Relaxed structures from a DFT study of gaseous SiHF2Cl; name: chlorodifluorosilane

They can include metastable forms and fragments. An ion may have rearranged or come apart. Learned potentials proposed many of the starting structures.

The neutral form of SiHF2Cl (1 Cl, 2 F, 1 H and 1 Si atoms, singlet), relaxed in ωB97X-D3(BJ):
5
pbc="F F F"
Si 0.094 -0.018 0.025
H 1.19 -0.787 -0.563
F 0.512 1.503 0.146
F -0.215 -0.551 1.482
Cl -1.583 -0.148 -1.09

The cation of SiHF2Cl (1 Cl, 2 F, 1 H and 1 Si atoms, charge +1, doublet), relaxed in ωB97X-D3(BJ):
5
pbc="F F F"
Si 0.28 0 0.129
H 1.24 -0.805 -0.608
F 0.465 1.537 0.094
F -0.303 -0.586 1.441
Cl -1.682 -0.146 -1.055

The anion of SiHF2Cl (1 Cl, 2 F, 1 H and 1 Si atoms, charge -1, doublet), relaxed in ωB97X-D3(BJ):
5
pbc="F F F"
Si -0.148 -0.104 0.256
H 0.736 -1.051 -0.497
F 0.494 1.389 0.038
F 0.514 -0.361 1.785
Cl -1.596 0.126 -1.582
